Relaxed structures: P42/mnm MgF2(110) on P-4m2 InGaSb2(100) [zincblende (110)]

3 cells of MgF2(110) on 2 of InGaSb2(100), with [1-10] along [001]; the film is strained by −1.5% and −2.1% in the plane and +0.9% along its normal. The learned potential PET-MAD placed the film on the substrate, for up to three pairs of terminations. DFT then relaxed up to 6 Å on each side of the interface, with the rest of the substrate held and the rest of the film rigid, and the same atoms of each slab alone.

The interface (72 F, 10 Ga, 10 In, 36 Mg and 20 Sb atoms), relaxed in r2SCAN+rVV10:
148
Lattice="0 6.3882 0 -8.8893 0 0 0 0 56" pbc="T T F"
Sb -4.447 1.559 7.427
Sb -0.003 1.559 7.427
Ga -6.67 2.757 8.288
Ga -2.225 2.757 8.288
In -8.887 0.079 9.86
In -4.442 0.079 9.86
Sb -6.668 4.736 10.02
Sb -2.223 4.736 10.02
Sb -4.445 1.708 12.188
Sb 0 1.708 12.188
Ga -6.667 3.194 12.188
Ga -2.222 3.194 12.188
In -4.445 0 14.41
In 0 0 14.41
Sb -6.667 4.681 14.41
Sb -2.222 4.681 14.41
Sb -4.445 1.708 16.633
Sb 0 1.708 16.633
Ga -6.667 3.194 16.633
Ga -2.222 3.194 16.633
In -4.445 0 18.855
In 0 0 18.855
Sb -6.667 4.681 18.855
Sb -2.222 4.681 18.855
Sb -4.445 1.708 21.077
Sb 0 1.708 21.077
Ga -6.667 3.194 21.077
Ga -2.222 3.194 21.077
In -4.428 0.004 23.309
In -0.026 0.005 23.309
Sb -6.671 4.708 23.27
Sb -2.226 4.659 23.309
Sb -4.457 1.755 25.515
Sb -0.001 1.753 25.516
Ga -6.674 3.23 25.476
Ga -2.229 3.235 25.58
In -8.823 6.16 27.46
In -4.534 6.165 27.46
Sb -6.676 4.421 27.82
Sb -2.235 4.616 27.824
F -8.226 0.854 29.478
F -5.177 0.855 29.478
F -2.259 0.943 29.57
Mg -6.702 0.924 30.73
Mg -3.721 0.941 30.793
Mg -0.795 0.941 30.792
F -6.704 2.854 30.837
F -3.776 2.885 30.757
F -0.74 2.885 30.758
Mg -2.258 4.116 30.789
F -3.767 5.374 30.843
F -0.749 5.375 30.848
Mg -8.17 4.12 30.916
Mg -5.237 4.12 30.909
F -6.704 5.384 30.921
F -8.181 0.955 32.102
F -5.225 0.955 32.102
F -2.258 0.957 32.149
F -8.184 4.09 32.847
F -5.225 4.09 32.844
F -2.259 4.091 32.792
Mg -8.184 0.919 34.095
Mg -5.223 0.918 34.095
Mg -2.259 0.919 34.117
F -6.704 2.182 34.127
F -3.742 2.183 34.132
F -0.776 2.184 34.132
Mg -3.733 4.108 34.125
Mg -0.786 4.108 34.126
F -6.704 6.037 34.102
F -3.742 6.036 34.105
F -0.777 6.036 34.105
Mg -6.704 4.108 34.151
F -8.186 4.112 35.426
F -5.223 4.112 35.426
F -2.26 4.112 35.426
F -8.186 0.919 36.101
F -5.223 0.919 36.101
F -2.26 0.919 36.101
Mg -6.704 0.918 37.399
Mg -3.741 0.918 37.399
Mg -0.778 0.918 37.399
F -6.705 2.846 37.399
F -3.742 2.846 37.399
F -0.778 2.846 37.399
Mg -8.186 4.112 37.4
Mg -5.223 4.112 37.4
Mg -2.26 4.112 37.4
F -6.704 5.379 37.4
F -3.741 5.379 37.4
F -0.778 5.379 37.4
F -8.186 0.918 38.698
F -5.223 0.918 38.698
F -2.26 0.918 38.698
F -8.186 4.113 39.373
F -5.223 4.113 39.373
F -2.26 4.113 39.373
Mg -8.186 0.918 40.672
Mg -5.223 0.918 40.672
Mg -2.26 0.918 40.672
F -6.704 2.184 40.672
F -3.741 2.184 40.672
F -0.778 2.184 40.672
Mg -6.704 4.112 40.671
Mg -3.741 4.112 40.671
Mg -0.778 4.112 40.671
F -6.705 6.04 40.671
F -3.742 6.04 40.671
F -0.778 6.04 40.671
F -8.186 4.112 41.97
F -5.223 4.112 41.97
F -2.26 4.112 41.97
F -8.186 0.919 42.645
F -5.223 0.919 42.645
F -2.26 0.919 42.645
Mg -6.705 0.92 43.909
Mg -3.742 0.92 43.909
Mg -0.778 0.92 43.909
F -6.705 2.843 43.953
F -3.742 2.843 43.953
F -0.779 2.843 43.953
Mg -8.187 4.113 43.998
Mg -5.224 4.113 43.998
Mg -2.261 4.113 43.998
F -6.705 5.385 43.961
F -3.742 5.385 43.961
F -0.779 5.385 43.961
F -8.186 0.926 45.222
F -5.223 0.926 45.222
F -2.26 0.926 45.222
F -8.186 4.107 45.982
F -5.223 4.107 45.982
F -2.259 4.107 45.982
Mg -8.185 0.92 47.126
Mg -5.222 0.92 47.126
Mg -2.259 0.92 47.126
F -6.704 6.089 47.343
F -3.741 6.089 47.343
F -0.778 6.089 47.343
F -6.704 2.135 47.364
F -3.741 2.135 47.364
F -0.777 2.135 47.364
Mg -6.703 4.113 47.403
Mg -3.74 4.113 47.403
Mg -0.777 4.113 47.403
F -8.185 4.124 48.576
F -5.222 4.124 48.576
F -2.259 4.124 48.576

The strained slab of P42/mnm MgF2(110) alone (72 F and 36 Mg atoms), relaxed in r2SCAN+rVV10:
108
Lattice="0 6.3882 0 -8.8893 0 0 0 0 33.6" pbc="T T F"
F -8.189 0.925 7.258
F -5.226 0.926 7.258
F -2.263 0.925 7.258
Mg -6.707 0.913 8.415
Mg -3.744 0.913 8.415
Mg -0.781 0.913 8.414
F -6.707 2.889 8.505
F -3.744 2.889 8.504
F -0.781 2.889 8.504
F -6.707 5.324 8.475
F -3.744 5.324 8.476
F -0.781 5.324 8.476
Mg -8.189 4.108 8.698
Mg -5.226 4.108 8.698
Mg -2.263 4.108 8.698
F -8.189 0.904 9.852
F -5.226 0.905 9.852
F -2.263 0.903 9.852
F -8.189 4.117 10.611
F -5.226 4.117 10.611
F -2.263 4.117 10.611
Mg -8.189 0.915 11.831
Mg -5.226 0.915 11.831
Mg -2.263 0.915 11.831
F -6.707 2.188 11.872
F -3.744 2.188 11.872
F -0.781 2.188 11.872
Mg -6.707 4.111 11.922
Mg -3.744 4.111 11.922
Mg -0.781 4.111 11.922
F -6.707 6.034 11.883
F -3.744 6.034 11.882
F -0.781 6.034 11.882
F -8.189 4.109 13.19
F -5.226 4.109 13.19
F -2.263 4.109 13.19
F -8.189 0.916 13.865
F -5.226 0.916 13.865
F -2.263 0.916 13.865
Mg -6.707 0.916 15.164
Mg -3.744 0.916 15.164
Mg -0.781 0.916 15.164
F -6.707 2.844 15.163
F -3.744 2.844 15.163
F -0.781 2.844 15.163
Mg -8.189 4.11 15.164
Mg -5.226 4.11 15.164
Mg -2.262 4.11 15.164
F -6.707 5.376 15.164
F -3.744 5.376 15.164
F -0.781 5.376 15.164
F -8.189 0.915 16.462
F -5.226 0.915 16.462
F -2.263 0.915 16.462
F -8.189 4.111 17.137
F -5.226 4.111 17.137
F -2.263 4.111 17.137
Mg -8.189 0.916 18.436
Mg -5.226 0.916 18.436
Mg -2.262 0.916 18.436
F -6.707 2.182 18.436
F -3.744 2.182 18.436
F -0.781 2.182 18.436
Mg -6.707 4.11 18.436
Mg -3.744 4.11 18.436
Mg -0.781 4.11 18.436
F -6.707 6.038 18.436
F -3.744 6.038 18.436
F -0.781 6.038 18.436
F -8.189 4.109 19.735
F -5.226 4.109 19.735
F -2.263 4.109 19.735
F -8.189 0.916 20.409
F -5.226 0.916 20.409
F -2.263 0.916 20.409
Mg -6.707 0.918 21.674
Mg -3.744 0.918 21.674
Mg -0.781 0.918 21.674
F -6.708 2.84 21.717
F -3.745 2.84 21.717
F -0.782 2.84 21.717
F -6.708 5.383 21.726
F -3.745 5.383 21.726
F -0.782 5.383 21.726
Mg -8.19 4.11 21.763
Mg -5.226 4.11 21.763
Mg -2.263 4.11 21.763
F -8.189 0.924 22.986
F -5.226 0.924 22.986
F -2.263 0.924 22.986
F -8.188 4.104 23.746
F -5.225 4.104 23.746
F -2.262 4.104 23.746
Mg -8.188 0.917 24.89
Mg -5.225 0.917 24.89
Mg -2.262 0.917 24.89
F -6.707 2.132 25.128
F -3.743 2.132 25.128
F -0.78 2.132 25.128
F -6.707 6.086 25.107
F -3.744 6.086 25.107
F -0.781 6.086 25.107
Mg -6.706 4.11 25.168
Mg -3.743 4.11 25.168
Mg -0.78 4.11 25.168
F -8.188 4.121 26.34
F -5.225 4.121 26.34
F -2.262 4.121 26.34

The interface (72 F, 10 Ga, 10 In, 36 Mg and 20 Sb atoms), relaxed in r2SCAN+rVV10:
148
Lattice="0 6.3882 0 -8.8893 0 0 0 0 56" pbc="T T F"
Sb -6.674 4.46 7.506
Sb -2.229 4.46 7.506
In -4.452 5.939 8.257
In -0.007 5.939 8.257
Sb -8.886 1.752 9.948
Sb -4.441 1.752 9.948
Ga -6.662 3.246 9.889
Ga -2.217 3.246 9.889
In -4.445 0 12.166
In 0 0 12.166
Sb -6.667 4.681 12.166
Sb -2.222 4.681 12.166
Sb -4.445 1.708 14.388
Sb 0 1.708 14.388
Ga -6.667 3.194 14.388
Ga -2.222 3.194 14.388
In -4.445 0 16.611
In 0 0 16.611
Sb -6.667 4.681 16.611
Sb -2.222 4.681 16.611
Sb -4.445 1.708 18.833
Sb 0 1.708 18.833
Ga -6.667 3.194 18.833
Ga -2.222 3.194 18.833
In -4.445 0 21.055
In 0 0 21.055
Sb -6.667 4.681 21.055
Sb -2.222 4.681 21.055
Sb -8.886 1.725 23.269
Sb -4.443 1.655 23.324
Ga -6.637 3.177 23.261
Ga -2.247 3.176 23.26
Sb -6.663 4.697 25.46
Sb -2.219 4.702 25.455
In -8.884 6.38 25.461
In -4.442 0.02 25.64
Ga -6.76 2.97 27.463
Ga -2.115 2.97 27.45
Sb -8.886 1.427 27.84
Sb -4.435 1.682 27.886
F -7.311 4.102 29.334
F -1.517 4.109 29.337
F -4.414 4.277 29.489
Mg -8.86 4.222 30.607
F -5.942 6.195 30.649
F -2.886 6.196 30.648
Mg -4.413 1.035 30.746
Mg -5.879 4.249 30.701
Mg -2.947 4.25 30.7
F -8.855 6.152 30.722
Mg -1.43 1.042 30.846
F -5.928 2.299 30.838
F -2.899 2.299 30.832
Mg -7.395 1.041 30.855
F -8.856 2.312 30.919
F -7.387 4.278 31.996
F -1.44 4.278 31.997
F -4.413 4.284 32.063
F -4.413 0.972 32.727
F -7.378 0.97 32.778
F -1.446 0.971 32.773
F -8.857 2.934 34.004
F -5.896 2.933 34.008
F -2.929 2.933 34.008
Mg -7.378 4.207 34.002
Mg -4.412 4.206 34.033
Mg -1.447 4.207 34.003
Mg -8.857 1.004 34.076
Mg -5.887 1.004 34.055
Mg -2.937 1.004 34.052
F -8.857 5.466 34.055
F -5.897 5.467 34.06
F -2.928 5.467 34.06
F -7.375 1.01 35.347
F -4.412 1.01 35.347
F -1.449 1.01 35.347
F -7.375 4.206 36.021
F -4.412 4.206 36.021
F -1.449 4.206 36.021
Mg -7.375 1.011 37.32
Mg -4.412 1.011 37.32
Mg -1.449 1.011 37.32
F -8.857 2.277 37.32
F -5.893 2.277 37.32
F -2.93 2.277 37.32
Mg -8.857 4.205 37.32
Mg -5.894 4.205 37.32
Mg -2.93 4.205 37.32
F -8.857 6.133 37.32
F -5.894 6.133 37.32
F -2.931 6.133 37.32
F -7.375 4.204 38.619
F -4.412 4.204 38.619
F -1.449 4.204 38.619
F -7.375 1.012 39.294
F -4.412 1.012 39.294
F -1.449 1.012 39.294
Mg -8.857 1.011 40.592
Mg -5.894 1.011 40.592
Mg -2.93 1.011 40.592
F -8.857 2.938 40.592
F -5.894 2.938 40.592
F -2.931 2.938 40.592
Mg -7.375 4.205 40.592
Mg -4.412 4.205 40.592
Mg -1.449 4.205 40.592
F -8.857 5.471 40.593
F -5.893 5.471 40.593
F -2.93 5.471 40.593
F -7.375 1.01 41.891
F -4.412 1.01 41.891
F -1.449 1.01 41.891
F -7.375 4.206 42.566
F -4.412 4.206 42.566
F -1.449 4.206 42.566
Mg -8.857 4.207 43.83
Mg -5.894 4.207 43.83
Mg -2.931 4.207 43.83
Mg -7.376 1.011 43.919
Mg -4.413 1.011 43.919
Mg -1.45 1.011 43.919
F -8.857 2.283 43.882
F -5.894 2.283 43.882
F -2.931 2.283 43.882
F -8.858 6.129 43.874
F -5.894 6.129 43.874
F -2.931 6.129 43.874
F -7.375 4.213 45.142
F -4.412 4.213 45.142
F -1.449 4.213 45.142
F -7.375 1.005 45.902
F -4.412 1.005 45.902
F -1.449 1.005 45.902
Mg -7.374 4.206 47.046
Mg -4.411 4.206 47.046
Mg -1.448 4.206 47.046
Mg -8.855 1.011 47.324
Mg -5.892 1.011 47.324
Mg -2.929 1.011 47.324
F -8.856 2.987 47.263
F -5.893 2.987 47.263
F -2.93 2.987 47.263
F -8.856 5.422 47.285
F -5.893 5.422 47.285
F -2.93 5.422 47.285
F -7.374 1.022 48.497
F -4.411 1.022 48.497
F -1.448 1.022 48.497
